Relaxed structures from a DFT study of interstitial H near the interface of SiO2 on the polar faces of 4H-SiC

They can include metastable forms and reference structures, such as a clean host or a free molecule. Learned potentials proposed many of the starting structures, and made any amorphous part.

A periodic cell (C182H17O126Si240, charge +1), relaxed in HSE06:
565
Lattice="10.6704 11.089 0 -11.524 11.089 0 -0.8096 0.6209 25.9901" pbc="T T T"
H 2.576 6.904 0.028
C 4.063 4.623 0.53
C 3.149 7.72 0.532
C 3.638 15.723 0.508
C -7.928 7.626 0.636
C -4.939 6.866 0.713
C 6.159 6.853 0.694
C -2.825 9.036 0.711
C 8.272 9.031 0.706
C -3.559 12.136 0.742
C 7.533 12.137 0.733
C -6.584 12.717 0.66
C 4.511 12.725 0.659
C 0.544 16.392 0.732
C 1.886 2.376 0.779
C -1.087 3.051 0.805
C 0.968 5.29 0.764
C -1.906 6.07 0.817
C 0.174 8.287 0.805
C -5.791 9.817 0.792
C 5.291 9.806 0.783
C -8.779 10.56 0.773
C 2.315 10.589 0.751
C -0.672 11.205 0.776
C 10.423 11.203 0.779
C 1.458 13.484 0.776
C -1.509 14.143 0.803
C -4.49 14.976 0.785
C 6.608 14.983 0.788
C -2.337 17.155 0.812
C -0.244 19.38 0.814
Si 3.201 13.993 1.245
Si 2.327 16.941 1.178
Si 2.737 5.662 1.313
Si -6.222 8.086 1.343
Si 4.907 8.068 1.326
Si 1.856 8.873 1.336
Si -4.065 10.328 1.284
Si 7.032 10.325 1.277
Si -7.893 13.95 1.26
Si -5.772 16.211 1.309
Si 5.31 16.222 1.302
Si 0.593 3.552 1.415
Si -2.363 4.323 1.403
Si -3.244 7.325 1.357
Si -1.126 9.506 1.387
Si -7.062 11.035 1.376
Si 4.034 11.053 1.37
Si -10.067 11.741 1.399
Si 1.025 11.772 1.393
Si -4.923 13.261 1.366
Si 6.171 13.269 1.361
Si 0.179 14.677 1.402
Si -2.783 15.408 1.401
Si -0.65 17.675 1.446
Si -3.66 18.411 1.355
Si 1.469 19.905 1.355
Si -1.542 20.589 1.387
Si -0.233 6.59 1.464
Si 9.201 12.448 1.509
Si -1.892 12.458 1.511
C 2.325 16.931 3.129
C 2.754 5.837 3.168
C -3.221 7.32 3.238
C -6.22 8.072 3.224
C 4.864 8.062 3.2
C 1.905 8.807 3.217
C -4.063 10.313 3.199
C 7.03 10.311 3.191
C 4.034 11.036 3.242
C -4.929 13.239 3.246
C 6.168 13.241 3.243
C -7.904 13.981 3.178
C 3.195 13.988 3.168
C -5.794 16.197 3.201
C 5.301 16.201 3.2
C -3.651 18.406 3.233
C 1.478 19.893 3.24
C 0.617 3.604 3.282
C -2.361 4.358 3.271
C -0.222 6.572 3.305
C -1.098 9.522 3.264
C -7.062 11.033 3.251
C -10.057 11.754 3.273
C 1.042 11.759 3.267
C -1.922 12.477 3.342
C 9.172 12.475 3.34
C 0.192 14.7 3.274
C -2.788 15.445 3.27
C -0.649 17.66 3.296
C -1.527 20.609 3.265
Si 4.465 6.338 3.843
Si -4.507 8.572 3.842
Si 6.591 8.571 3.832
Si 4.882 14.478 3.849
Si 1.915 15.216 3.829
Si 4.02 17.43 3.829
Si 0.205 1.885 3.936
Si 2.335 4.097 3.857
Si -0.658 4.842 3.907
Si -3.662 5.596 3.861
Si 1.485 7.084 3.865
Si -1.522 7.808 3.899
Si -7.491 9.304 3.874
Si 3.604 9.311 3.863
Si 0.614 10.032 3.885
Si 8.723 10.748 3.905
Si -2.374 10.752 3.907
Si -5.353 11.515 3.871
Si 5.743 11.52 3.866
Si -8.34 12.256 3.872
Si 2.758 12.272 3.863
Si -0.218 12.988 3.93
Si -3.225 13.721 3.9
Si 7.869 13.722 3.898
Si -6.211 14.47 3.856
Si -1.078 15.934 3.901
Si -4.081 16.682 3.862
Si 1.071 18.159 3.857
Si -1.942 18.892 3.893
Si 0.19 21.11 3.889
C 2.343 4.122 5.747
C -3.656 5.596 5.748
C 4.454 6.343 5.732
C 1.495 7.075 5.748
C -4.508 8.566 5.737
C 6.584 8.564 5.728
C -6.212 14.469 5.749
C 4.886 14.47 5.745
C 1.917 15.214 5.736
C -4.083 16.684 5.747
C 4.026 17.432 5.729
C 1.066 18.161 5.749
C 0.199 1.894 5.803
C -0.655 4.849 5.777
C -1.514 7.808 5.774
C -7.491 9.303 5.764
C 3.606 9.302 5.753
C 0.622 10.028 5.773
C -2.374 10.754 5.782
C 8.721 10.753 5.78
C -5.355 11.505 5.758
C 5.741 11.505 5.753
C -8.341 12.259 5.767
C 2.757 12.262 5.759
C -0.226 12.986 5.799
C -3.228 13.72 5.774
C 7.869 13.721 5.774
C -1.082 15.938 5.774
C -1.942 18.895 5.771
C 0.193 21.116 5.779
Si 0.635 3.625 6.392
Si -2.373 4.361 6.378
Si 2.763 5.844 6.39
Si -0.218 6.579 6.377
Si -3.235 7.328 6.367
Si -6.213 8.066 6.375
Si 4.884 8.069 6.374
Si 1.908 8.801 6.393
Si -1.087 9.532 6.403
Si -4.083 10.276 6.401
Si 7.012 10.277 6.396
Si -7.06 11.023 6.398
Si 4.036 11.027 6.39
Si -10.044 11.753 6.412
Si 1.056 11.758 6.406
Si -1.945 12.484 6.39
Si 9.148 12.482 6.391
Si -4.937 13.224 6.384
Si 6.157 13.227 6.38
Si -7.909 13.976 6.399
Si 3.186 13.983 6.39
Si 0.214 14.718 6.384
Si -2.796 15.449 6.377
Si -5.792 16.198 6.367
Si 5.301 16.2 6.363
Si 2.336 16.933 6.386
Si -0.643 17.667 6.374
Si -3.661 18.416 6.363
Si 1.48 19.885 6.394
Si -1.515 20.619 6.403
C -0.211 6.583 8.246
C -3.236 7.334 8.237
C -2.794 15.447 8.25
C -5.798 16.201 8.243
C 5.299 16.202 8.242
C -0.639 17.672 8.245
C -3.664 18.423 8.234
C 0.645 3.628 8.262
C -2.366 4.358 8.251
C 2.759 5.842 8.28
C -6.211 8.065 8.265
C 4.886 8.065 8.262
C -9.19 8.797 8.28
C 1.908 8.798 8.277
C -1.085 9.536 8.282
C -4.083 10.28 8.288
C 7.013 10.279 8.283
C -7.062 11.021 8.289
C 4.034 11.021 8.283
C -10.045 11.759 8.295
C 1.053 11.76 8.291
C -1.947 12.48 8.258
C 9.149 12.479 8.258
C -4.943 13.215 8.261
C 6.153 13.215 8.258
C -7.91 13.974 8.289
C 3.187 13.975 8.284
C 0.218 14.718 8.258
C 2.332 16.931 8.279
C -1.513 20.624 8.282
Si -1.935 6.116 8.826
Si -1.483 14.195 8.85
Si -4.532 14.946 8.838
Si 6.564 14.947 8.836
Si -2.361 17.205 8.824
Si -1.058 3.105 8.852
Si 1.052 5.346 8.914
Si -4.933 6.832 8.89
Si -7.908 7.566 8.918
Si 3.189 7.567 8.918
Si 0.198 8.302 8.902
Si -2.801 9.047 8.905
Si -5.788 9.783 8.925
Si 5.308 9.785 8.922
Si -8.765 10.522 8.919
Si 2.332 10.524 8.916
Si -11.762 11.266 8.911
Si -0.664 11.267 8.909
Si -3.649 12.007 8.919
Si 7.446 12.007 8.917
Si -6.64 12.739 8.945
Si 4.455 12.741 8.94
Si -9.614 13.489 8.93
Si 1.484 13.491 8.925
Si -7.49 15.697 8.921
Si 3.607 15.698 8.918
Si 0.626 16.436 8.912
Si -5.36 17.921 8.889
Si -0.229 19.39 8.903
Si -3.228 20.135 8.903
C -1.044 3.092 10.708
C -1.934 6.121 10.67
C -1.471 14.182 10.706
C -4.541 14.936 10.683
C 6.556 14.936 10.682
C -2.362 17.21 10.669
C 1.052 5.342 10.818
C -4.931 6.83 10.783
C -7.904 7.568 10.819
C 3.193 7.567 10.818
C 0.194 8.295 10.788
C -2.802 9.045 10.795
C -5.788 9.784 10.825
C 5.309 9.784 10.821
C -8.769 10.524 10.803
C 2.328 10.524 10.8
C -11.766 11.274 10.797
C -0.668 11.275 10.796
C -3.646 12.012 10.824
C 7.451 12.011 10.822
C -9.616 13.498 10.83
C 1.481 13.499 10.826
C -7.486 15.698 10.822
C 3.612 15.698 10.82
C 0.625 16.432 10.817
C -5.358 17.919 10.781
C -0.233 19.384 10.789
C -3.229 20.134 10.793
C -6.644 12.739 10.868
C 4.453 12.739 10.864
Si -2.365 4.354 11.09
Si -2.792 15.443 11.09
Si -5.326 5.093 11.387
Si -0.258 6.561 11.396
Si -3.215 7.299 11.386
Si -9.201 8.799 11.418
Si 1.897 8.8 11.416
Si -1.084 9.543 11.393
Si -4.077 10.28 11.44
Si 7.019 10.28 11.438
Si -10.053 11.764 11.408
Si 1.045 11.765 11.405
Si 6.178 13.253 11.449
Si -5.752 16.182 11.387
Si -0.685 17.65 11.395
Si -3.642 18.388 11.386
Si -1.511 20.631 11.394
Si -1.511 1.425 11.454
Si 0.603 3.621 11.458
Si 2.764 5.843 11.454
Si -6.196 8.06 11.464
Si 4.901 8.06 11.462
Si -7.076 10.997 11.482
Si 4.022 10.998 11.478
Si -1.937 12.515 11.453
Si -4.918 13.253 11.451
Si -7.923 13.99 11.502
Si 3.174 13.991 11.498
Si 0.177 14.711 11.455
Si 2.338 16.932 11.452
C -2.359 4.338 12.812
C -2.785 15.426 12.811
C -5.28 5.081 13.264
C -0.286 6.531 13.293
C -3.197 7.268 13.278
C -9.22 8.795 13.29
C 1.877 8.796 13.287
C -1.081 9.557 13.26
C -4.078 10.28 13.325
C 7.019 10.28 13.323
C -10.049 11.766 13.262
C 1.049 11.767 13.259
C -5.707 16.17 13.264
C -0.713 17.619 13.293
C -3.624 18.357 13.278
C -1.509 20.646 13.26
C -1.516 1.452 13.425
C 0.562 3.626 13.407
C 2.783 5.858 13.355
C -6.179 8.055 13.403
C 4.919 8.055 13.4
C -7.079 10.979 13.402
C 4.019 10.98 13.397
C -1.942 12.541 13.425
C -4.903 13.267 13.38
C 6.193 13.267 13.377
C 0.136 14.715 13.405
C 2.357 16.947 13.354
C -7.943 14.011 13.46
C 3.155 14.011 13.456
Si -0.905 4.792 13.841
Si -3.46 5.436 13.787
Si -1.502 7.814 13.841
Si -1.331 15.881 13.84
Si -3.886 16.524 13.787
Si -1.929 18.902 13.841
Si -2.743 2.881 13.87
Si -6.543 6.297 13.918
Si 4.554 6.298 13.917
Si 1.42 7.072 13.89
Si -10.481 10.045 13.881
Si 0.617 10.046 13.878
Si -2.369 10.775 13.925
Si 8.728 10.774 13.924
Si -3.169 13.97 13.87
Si 0.993 18.159 13.891
Si 0.223 1.872 13.99
Si 2.244 4.196 14.04
Si -4.434 8.526 13.956
Si 6.664 8.526 13.956
Si -7.544 9.214 14.033
Si 3.554 9.215 14.027
Si -5.356 11.519 13.964
Si 5.742 11.519 13.96
Si -8.365 12.236 13.96
Si 2.734 12.237 13.955
Si -0.203 12.962 13.987
Si -6.176 14.504 13.957
Si 4.921 14.504 13.956
Si 1.818 15.286 14.037
C -2.379 4.406 15.128
C -2.805 15.495 15.127
H 1.259 7.144 15.337
H 0.833 18.229 15.338
O -6.306 6.16 15.545
O 4.79 6.161 15.545
O -1.558 7.943 15.47
O -10.43 10.213 15.524
O 0.671 10.215 15.521
O -1.985 19.032 15.47
O 0.423 1.656 15.649
O -4.105 8.561 15.585
O 6.993 8.561 15.585
O -7.775 8.937 15.649
O 3.323 8.938 15.643
O -2.362 10.512 15.554
O 8.734 10.512 15.553
O -5.465 11.534 15.58
O 5.635 11.536 15.576
O -8.575 12.117 15.588
O 2.526 12.119 15.584
O -0.001 12.746 15.646
O -6.014 14.719 15.586
O 5.084 14.718 15.585
O 1.986 4.485 15.655
O 1.561 15.575 15.652
Si -2.61 9.002 16.119
Si -3.036 20.091 16.119
H -2.397 4.446 16.212
Si -9.999 11.632 16.214
Si 1.102 11.634 16.209
H -2.821 15.536 16.212
Si -6.344 16.003 16.513
Si 4.753 16.001 16.512
H -0.706 1.762 17.089
Si 2.395 5.137 17.09
O 2.436 6.751 17.082
Si -8.03 8.247 17.11
Si 3.073 8.244 17.102
Si -5.311 11.843 17.143
Si 5.788 11.839 17.14
H -1.131 12.852 17.085
Si 1.968 16.225 17.088
O 2.012 17.839 17.085
O -4.08 12.869 17.319
O 7.019 12.862 17.326
O -7.65 15.661 17.398
O 3.446 15.658 17.396
O -4.835 5.275 17.649
O -5.26 16.366 17.648
O -2.35 8.945 17.686
O -6.643 12.557 17.742
O 4.456 12.55 17.739
O -2.773 20.037 17.686
O -6.576 8.196 17.798
O 4.53 8.182 17.781
O -9.879 11.493 17.815
O 1.227 11.497 17.808
O -5.039 10.413 17.864
O 6.061 10.405 17.853
O -1.514 12.638 17.945
O -1.084 1.55 17.951
O -9.03 9.095 18.059
O 2.08 9.098 18.054
O 1.506 4.596 18.329
O 1.076 15.679 18.322
Si 8.174 13.244 18.386
Si -2.923 13.254 18.376
O -2.392 3.777 18.514
O -2.813 14.875 18.501
Si -5.529 9.076 18.639
Si 5.572 9.066 18.624
O -2.162 6.479 18.705
O -2.578 17.574 18.708
Si -2.718 7.987 18.926
Si -9.626 10.321 18.932
Si 1.476 10.322 18.922
Si -3.138 19.08 18.93
O -4.326 8.077 19.039
O -4.748 19.162 19.035
Si -6.979 13.311 19.139
Si 4.117 13.307 19.134
Si -5.235 5.039 19.242
Si -5.653 16.131 19.242
O -8.541 13.696 19.277
O 2.555 13.691 19.268
O -6.055 14.581 19.415
O 5.043 14.575 19.413
Si -2.42 5.075 19.481
Si -2.835 16.166 19.478
Si 1.88 3.713 19.648
O 0.061 10.028 19.632
Si 1.453 14.798 19.641
H -6.285 5.937 19.712
H -6.699 17.032 19.715
O -0.362 21.117 19.659
O 7.744 12.546 19.782
O -3.36 12.564 19.775
O -6.233 9.563 19.995
O 4.852 9.552 19.972
O -3.893 5.232 20.128
O -4.31 16.32 20.125
O 0.522 3.019 20.19
O -8.589 10.66 20.152
O 2.503 10.655 20.153
O 0.097 14.097 20.182
O -2.052 8.593 20.254
O -6.571 12.259 20.285
O 4.525 12.252 20.28
O -2.482 19.689 20.26
O -1.33 4.859 20.649
O -1.745 15.942 20.643
Si -7.044 10.771 20.666
Si 4.055 10.763 20.65
Si -1.015 9.702 20.787
Si -1.436 20.779 20.815
O 2.435 4.652 20.882
O 2.008 15.737 20.87
Si -0.528 3.604 21.286
O -1.86 10.982 21.294
O 9.243 10.976 21.322
Si -2.856 12.262 21.27
Si 8.243 12.252 21.281
Si -0.944 14.688 21.284
O -1.561 2.462 21.738
O -1.983 13.55 21.735
O 1.078 6.711 21.752
O 0.645 17.78 21.772
O -0.231 9.036 22.045
O -0.663 20.097 22.068
Si 1.646 5.246 22.168
O -6.585 10.693 22.221
O 4.526 10.665 22.201
O -4.175 12.032 22.204
O 6.918 12.032 22.213
Si 1.234 16.322 22.172
O 0.397 4.235 22.484
O -0.015 15.304 22.482
Si 0.234 7.674 22.733
Si -0.22 18.721 22.761
Si -5.474 11.536 23.058
Si 5.618 11.516 23.056
O -1.54 17.879 23.223
O -1.051 6.827 23.262
O 2.5 5.5 23.528
O 2.119 16.545 23.511
O -6.295 12.672 23.841
O 4.758 12.609 23.852
O 1.245 8.034 23.973
O 0.729 19.008 24.048
O -2.218 4.48 24.139
O -2.694 15.556 24.129
O 4.016 8.299 24.239
O -1.332 2.041 24.342
O -6.014 6.018 24.319
O -7.156 8.205 24.289
O -4.411 8.256 24.308
O 2.447 10.292 24.27
O 6.167 10.636 24.288
O -4.931 10.663 24.295
O -0.001 11.265 24.343
O -1.764 13.131 24.339
O -7.408 14.799 24.259
O 3.794 14.811 24.255
O -6.501 17.118 24.316
O -4.809 19.326 24.298
O -8.717 10.123 24.352
O -2.382 10.384 24.358
O -11.094 11.26 24.353
O -8.894 12.679 24.39
O 2.156 12.8 24.403
O -2.805 21.477 24.356
Si -1.463 5.894 24.505
Si -1.922 16.965 24.489
Si 2.532 8.746 24.624
Si -7.87 16.266 24.613
Si 3.275 16.267 24.611
Si -5.777 7.532 24.837
Si 5.344 7.534 24.817
Si -8.655 8.569 24.777
Si -3.784 9.687 24.846
Si 7.328 9.679 24.841
Si -7.439 13.293 24.763
Si 3.66 13.319 24.765
Si -9.596 11.327 24.921
Si 1.49 11.423 24.903
Si -1.469 11.64 24.903
Si 9.638 11.637 24.907
Si -2.293 3.13 25.068
Si -2.726 14.218 25.069
O -0.047 5.707 25.337
O -0.519 16.75 25.313
O -2.508 6.775 25.38
O -4.074 13.236 25.36
O 7.021 13.242 25.35
O -2.958 17.852 25.374
H 0.996 3.003 25.675
H -4.843 4.503 25.684
H -0.676 8.866 25.701
H -6.631 10.449 25.689
H 4.476 10.459 25.681
H 0.562 14.122 25.673
H -5.27 15.581 25.681
H -1.071 19.954 25.709
